Relaxed structures: Fm-3m KBr(110) on F-43m SiGe(110)

2 cells of KBr(110) on 3 of SiGe(110), with [001] along [1-1-2]; the film is strained by +3.5% and +3.5% in the plane and −2.4% along its normal. The learned potential PET-MAD placed the film on the substrate, for up to three pairs of terminations. DFT then relaxed up to 6 Å on each side of the interface, with the rest of the substrate held and the rest of the film rigid, and the same atoms of each slab alone.

The interface (16 Br, 36 Ge, 6 H, 16 K and 36 Si atoms), relaxed in r2SCAN+rVV10:
110
Lattice="3.9106 5.5305 0 -7.8213 5.5305 0 0 0 56" pbc="T T F"
H 0.014 0.519 7.494
H -1.949 3.64 7.464
H 1.962 3.64 7.464
H -3.897 6.05 7.494
H 0.014 6.05 7.494
H -1.949 9.171 7.464
Si 0.007 1.399 8.701
Ge -1.948 2.748 8.716
Si -3.903 6.929 8.701
Si 0.007 6.929 8.701
Ge -5.858 8.278 8.716
Ge -1.948 8.278 8.716
Si -5.86 4.153 10.636
Si -1.95 4.153 10.636
Si 1.961 4.153 10.636
Ge -7.814 5.533 10.636
Ge -3.903 5.533 10.636
Ge 0.007 5.533 10.636
Si 0.003 1.384 12.589
Ge -1.952 2.767 12.591
Si -3.908 6.914 12.589
Si 0.003 6.914 12.589
Ge -5.862 8.297 12.591
Ge -1.952 8.297 12.591
Ge 0 0 14.545
Si -5.866 4.148 14.545
Si -1.955 4.148 14.545
Si 1.955 4.148 14.545
Ge -3.911 5.53 14.545
Ge 0 5.531 14.545
Si 0 1.383 16.5
Ge -1.955 2.765 16.5
Ge 1.955 2.765 16.5
Si -3.911 6.913 16.5
Si 0 6.913 16.5
Ge -1.955 8.296 16.5
Ge 0 0 18.456
Si -5.866 4.148 18.456
Si -1.955 4.148 18.456
Si 1.955 4.148 18.456
Ge -3.911 5.53 18.456
Ge 0 5.531 18.456
Si 0 1.383 20.411
Ge -1.955 2.765 20.411
Ge 1.955 2.765 20.411
Si -3.911 6.913 20.411
Si 0 6.913 20.411
Ge -1.955 8.296 20.411
Ge 0 0 22.366
Si -5.866 4.148 22.366
Si -1.955 4.148 22.366
Si 1.955 4.148 22.366
Ge -3.911 5.53 22.366
Ge 0 5.531 22.366
Si 0 1.383 24.322
Ge -1.955 2.765 24.322
Ge 1.955 2.765 24.322
Si -3.911 6.913 24.322
Si 0 6.913 24.322
Ge -1.955 8.296 24.322
Si -1.955 4.141 26.287
Si -5.86 4.169 26.277
Si 1.946 4.155 26.259
Ge -3.899 5.547 26.294
Ge -0.007 5.536 26.284
Ge 3.901 5.534 26.285
Ge -1.971 2.734 28.243
Ge 1.925 2.739 28.188
Ge -1.923 8.235 28.23
Si -0.012 1.361 28.255
Si 0.02 6.844 28.293
Si -3.937 6.925 28.262
Si -5.816 4.595 29.64
Si 1.933 4.302 29.966
Si -1.947 4.37 29.973
Ge 0.018 0.116 30.328
Ge 0.006 5.685 30.414
Ge -3.88 5.751 30.396
Br 1.888 2.928 32.013
Br -2.2 3.262 32.141
K -1.674 8.032 32.26
K 2.279 5.86 33.03
K -5.46 7.033 34.863
Br -3.462 9.814 35.013
K -1.656 4.233 35.07
Br 0.172 6.953 35.131
Br 0.312 2.859 37.238
Br -3.599 5.624 37.238
K 2.267 5.624 37.238
K -1.643 8.389 37.238
K -1.643 4.241 39.497
K -5.554 7.007 39.497
Br 0.312 7.007 39.497
Br -3.599 9.772 39.497
Br 0.312 2.859 41.756
Br -3.599 5.624 41.756
K 2.267 5.624 41.756
K -1.643 8.389 41.756
K -1.643 4.241 44.015
K -5.554 7.007 44.015
Br 0.312 7.007 44.015
Br -3.599 9.772 44.015
Br 0.313 2.862 46.3
Br -3.598 5.628 46.3
K 2.273 5.63 46.333
K -1.637 8.396 46.333
K -1.645 4.242 48.425
K -5.556 7.008 48.425
Br 0.311 7.005 48.489
Br -3.599 9.77 48.489

The strained slab of Fm-3m KBr(110) alone (16 Br and 16 K atoms), relaxed in r2SCAN+rVV10:
32
Lattice="3.9106 5.5305 0 -7.8213 5.5305 0 0 0 28.8" pbc="T T F"
Br 0.294 2.822 6.539
Br -3.616 5.587 6.539
K 2.248 5.588 6.601
K -1.663 8.353 6.601
K -1.658 4.208 8.693
K -5.569 6.973 8.693
Br 0.295 6.974 8.726
Br -3.616 9.739 8.726
Br 0.295 2.824 11.01
Br -3.615 5.589 11.01
K 2.251 5.589 11.01
K -1.66 8.354 11.01
K -1.66 4.206 13.269
K -5.571 6.972 13.269
Br 0.295 6.972 13.269
Br -3.615 9.737 13.269
Br 0.295 2.824 15.528
Br -3.615 5.589 15.528
K 2.251 5.589 15.528
K -1.66 8.354 15.528
K -1.66 4.206 17.787
K -5.571 6.972 17.787
Br 0.295 6.972 17.787
Br -3.615 9.737 17.787
Br 0.296 2.827 20.072
Br -3.615 5.593 20.072
K 2.257 5.596 20.105
K -1.654 8.361 20.105
K -1.662 4.207 22.198
K -5.573 6.973 22.198
Br 0.295 6.97 22.261
Br -3.616 9.735 22.261
